Relaxed surfaces of Pd13Mg3Si2 (P4/mmm)

Miller indices refer to the conventional cell with roughly a = 3.9 Å, c = 17.6 Å. A slab's termination, or an adsorbate's site, needn't be the most stable one. Unless it was free, the lattice is the bulk crystal's, which may come from another functional.

A (001) slab (6 Mg, 26 Pd and 4 Si atoms), relaxed in PBEsol with the first 16 atoms held:
36
Lattice="5.5391 0 0 0 5.5391 0 0 0 29.9053" pbc="T T F"
Pd 0 0 12.004
Mg 2.77 0 11.964
Mg 0 2.77 11.964
Pd 2.77 2.77 12.004
Pd 1.385 1.385 13.95
Pd 4.154 1.385 13.95
Pd 1.385 4.154 13.95
Pd 4.154 4.154 13.95
Pd 0 0 15.896
Mg 2.77 0 15.935
Mg 0 2.77 15.935
Pd 2.77 2.77 15.896
Pd 1.385 1.385 17.914
Pd 4.154 1.385 17.914
Pd 1.385 4.154 17.914
Pd 4.154 4.154 17.914
Pd 1.785 0.985 7.296
Pd 4.554 1.785 7.296
Pd 0.985 3.754 7.296
Pd 3.754 4.554 7.296
Si 0 0 8.556
Si 2.77 2.77 8.556
Pd 4.033 1.263 9.972
Pd 1.263 1.506 9.972
Pd 4.276 4.033 9.972
Pd 1.506 4.276 9.972
Si 0 0 19.304
Si 2.77 2.77 19.304
Pd 1.385 1.385 20.731
Pd 4.154 1.385 20.731
Pd 1.385 4.154 20.731
Pd 4.154 4.154 20.731
Mg 2.77 0 22.639
Mg 0 2.77 22.639
Pd 0 0 22.695
Pd 2.77 2.77 22.695

A (115) slab (15 Mg, 65 Pd and 10 Si atoms), relaxed in PBEsol:
90
Lattice="5.5391 0 0 2.7695 22.3872 0 0 0 23.5764" pbc="T T F"
Pd 1.354 9.829 7.227
Pd 4.185 9.829 7.227
Pd 1.361 1.059 7.322
Pd 4.178 1.059 7.322
Mg 2.77 12.225 7.321
Pd 5.539 12.271 7.363
Mg 2.77 3.507 7.465
Pd 5.539 3.495 7.483
Si 2.77 7.916 7.494
Pd 4.144 14.675 7.474
Pd 6.934 14.675 7.474
Pd 1.376 5.966 7.574
Pd 4.163 5.966 7.574
Pd 2.77 17.083 7.58
Mg 5.539 17.138 7.595
Si 5.539 21.526 7.588
Pd 4.141 19.568 7.689
Pd 6.937 19.568 7.689
Pd 1.366 8.126 9.396
Pd 4.173 8.126 9.396
Si 5.539 6.157 9.548
Pd 2.77 10.55 9.504
Mg 5.539 10.558 9.508
Pd 4.138 21.735 9.489
Pd 6.94 21.735 9.489
Pd 2.77 1.766 9.592
Mg 5.539 1.792 9.625
Pd 4.147 12.952 9.613
Pd 6.931 12.952 9.613
Mg 2.77 15.39 9.729
Pd 5.539 15.371 9.717
Si 2.77 19.769 9.665
Pd 1.387 4.208 9.758
Pd 4.152 4.208 9.758
Pd 4.152 17.813 9.877
Pd 6.926 17.813 9.877
Pd 1.378 6.406 11.535
Pd 4.161 6.406 11.535
Pd 4.154 20.015 11.648
Pd 6.924 20.015 11.648
Si 2.77 4.45 11.73
Mg 2.77 8.828 11.679
Pd 5.539 8.858 11.717
Mg 2.77 0.058 11.788
Pd 5.539 0.058 11.788
Pd 4.154 11.252 11.788
Pd 6.924 11.252 11.788
Si 5.539 18.054 11.846
Pd 1.384 2.489 11.928
Pd 4.155 2.489 11.928
Pd 2.77 13.646 11.859
Mg 5.539 13.676 11.897
Pd 4.148 16.098 12.041
Pd 6.93 16.098 12.041
Pd 1.383 4.691 13.699
Pd 4.156 4.691 13.699
Mg 5.539 7.114 13.847
Pd 4.156 18.296 13.818
Pd 6.922 18.296 13.818
Si 5.539 2.735 13.912
Pd 2.77 7.133 13.859
Pd 1.378 9.552 13.964
Pd 4.161 9.552 13.964
Si 2.77 16.347 14.028
Mg 2.77 20.712 13.951
Pd 5.539 20.738 13.984
Pd 1.369 0.769 14.087
Pd 4.17 0.769 14.087
Mg 2.77 11.946 14.068
Pd 5.539 11.954 14.073
Pd 4.136 14.378 14.181
Pd 6.942 14.378 14.181
Pd 1.371 2.936 15.887
Pd 4.168 2.936 15.887
Si 2.77 0.978 15.988
Mg 2.77 5.366 15.982
Pd 5.539 5.421 15.997
Pd 4.146 16.538 16.002
Pd 6.933 16.538 16.002
Pd 1.375 7.829 16.102
Pd 4.164 7.829 16.102
Si 5.539 14.588 16.082
Pd 2.77 19.009 16.094
Mg 5.539 18.997 16.111
Pd 2.77 10.233 16.214
Mg 5.539 10.279 16.255
Pd 4.123 12.675 16.349
Pd 6.955 12.675 16.349
Pd 4.13 21.445 16.254
Pd 6.948 21.445 16.254

A (100) slab (9 Mg, 39 Pd and 6 Si atoms), relaxed in PBEsol with the first 18 atoms held:
54
Lattice="3.9167 0 0 0 17.5906 0 0 0 24.1118" pbc="T T F"
Pd 0 0 11.077
Mg 1.958 1.986 11.077
Pd 0 3.964 11.077
Pd 0 6.79 11.077
Mg 1.958 8.795 11.077
Pd 0 10.801 11.077
Pd 0 13.626 11.077
Mg 1.958 15.605 11.077
Pd 1.958 0 13.035
Pd 0 1.946 13.035
Pd 1.958 3.964 13.035
Si 0 5.377 13.035
Pd 1.958 6.79 13.035
Pd 0 8.795 13.035
Pd 1.958 10.801 13.035
Si 0 12.213 13.035
Pd 1.958 13.626 13.035
Pd 0 15.644 13.035
Pd 0 0 7.233
Mg 1.958 1.977 7.227
Pd 0 3.972 7.19
Pd 0 6.793 7.175
Mg 1.958 8.795 7.233
Pd 0 10.798 7.175
Pd 0 13.618 7.19
Mg 1.958 15.614 7.227
Pd 1.958 0 9.13
Pd 0 1.971 9.114
Pd 1.958 3.979 9.117
Si 0 5.386 9.102
Pd 1.958 6.792 9.106
Pd 0 8.795 9.103
Pd 1.958 10.798 9.106
Si 0 12.204 9.102
Pd 1.958 13.611 9.117
Pd 0 15.62 9.114
Pd 0 0 14.98
Mg 1.958 1.976 14.988
Pd 0 3.96 14.986
Pd 0 6.808 14.996
Mg 1.958 8.795 15.007
Pd 0 10.783 14.996
Pd 0 13.631 14.986
Mg 1.958 15.615 14.988
Pd 1.958 0 16.857
Pd 0 1.972 16.898
Si 0 5.375 16.904
Pd 0 8.795 16.92
Si 0 12.215 16.904
Pd 0 15.619 16.898
Pd 1.958 3.971 16.958
Pd 1.958 6.765 16.974
Pd 1.958 10.826 16.974
Pd 1.958 13.619 16.958

A (113) slab (15 Mg, 65 Pd and 10 Si atoms), relaxed in PBEsol:
90
Lattice="5.5391 0 0 2.7695 19.4541 0 0 0 26.4259" pbc="T T F"
Si 5.539 10.877 7.407
Pd 1.395 1.785 7.534
Pd 4.144 1.785 7.534
Pd 1.418 9.111 7.783
Pd 4.121 9.111 7.783
Pd 2.77 18.882 7.894
Mg 5.539 18.9 7.938
Pd 2.77 6.711 8.238
Mg 5.539 6.744 8.199
Pd 4.146 16.556 8.31
Pd 6.932 16.556 8.31
Pd 1.417 4.359 8.576
Pd 4.122 4.359 8.576
Mg 2.77 14.179 8.623
Pd 5.539 14.192 8.661
Pd 4.136 11.802 8.956
Pd 6.942 11.802 8.956
Si 5.539 2.539 9.271
Si 2.77 9.879 9.616
Pd 1.374 0.635 9.997
Pd 4.165 0.635 9.997
Pd 1.392 7.978 10.279
Pd 4.147 7.978 10.279
Mg 2.77 17.705 10.385
Pd 5.539 17.682 10.381
Mg 2.77 5.576 10.703
Pd 5.539 5.554 10.652
Pd 4.149 15.32 10.752
Pd 6.929 15.32 10.752
Pd 1.386 3.187 11.128
Pd 4.153 3.187 11.128
Mg 5.539 12.945 11.093
Pd 2.77 12.975 11.109
Pd 4.157 10.55 11.455
Pd 6.921 10.55 11.455
Si 2.77 1.327 11.82
Si 5.539 8.675 12.098
Pd 4.156 18.91 12.476
Pd 6.922 18.91 12.476
Pd 1.373 6.785 12.771
Pd 4.166 6.785 12.771
Pd 2.77 16.487 12.841
Mg 5.539 16.522 12.866
Pd 2.77 4.404 13.213
Mg 5.539 4.404 13.213
Pd 4.154 14.131 13.213
Pd 6.924 14.131 13.213
Mg 2.77 11.741 13.56
Pd 5.539 11.776 13.585
Pd 1.373 2.024 13.655
Pd 4.166 2.024 13.655
Pd 1.386 9.353 13.95
Pd 4.153 9.353 13.95
Si 5.539 0.133 14.328
Si 2.77 7.482 14.606
Pd 4.151 17.713 14.971
Pd 6.927 17.713 14.971
Pd 1.386 5.622 15.298
Pd 4.153 5.622 15.298
Mg 2.77 15.318 15.333
Pd 5.539 15.288 15.317
Mg 2.77 3.232 15.723
Pd 4.16 12.942 15.674
Pd 6.918 12.942 15.674
Pd 5.539 3.255 15.774
Pd 2.77 10.581 16.044
Mg 5.539 10.558 16.041
Pd 1.392 0.83 16.146
Pd 4.147 0.83 16.146
Pd 1.374 8.173 16.429
Pd 4.165 8.173 16.429
Si 5.539 18.383 16.81
Si 5.539 6.269 17.154
Pd 4.173 16.461 17.47
Pd 6.905 16.461 17.47
Pd 1.417 4.449 17.85
Pd 4.122 4.449 17.85
Pd 2.77 14.071 17.765
Mg 5.539 14.084 17.803
Pd 4.163 11.707 18.116
Pd 6.916 11.707 18.116
Pd 2.77 2.097 18.187
Mg 5.539 2.065 18.226
Mg 2.77 9.362 18.488
Pd 5.539 9.381 18.532
Pd 4.187 19.152 18.643
Pd 6.891 19.152 18.643
Pd 1.395 7.023 18.892
Pd 4.144 7.023 18.892
Si 2.77 17.386 19.019
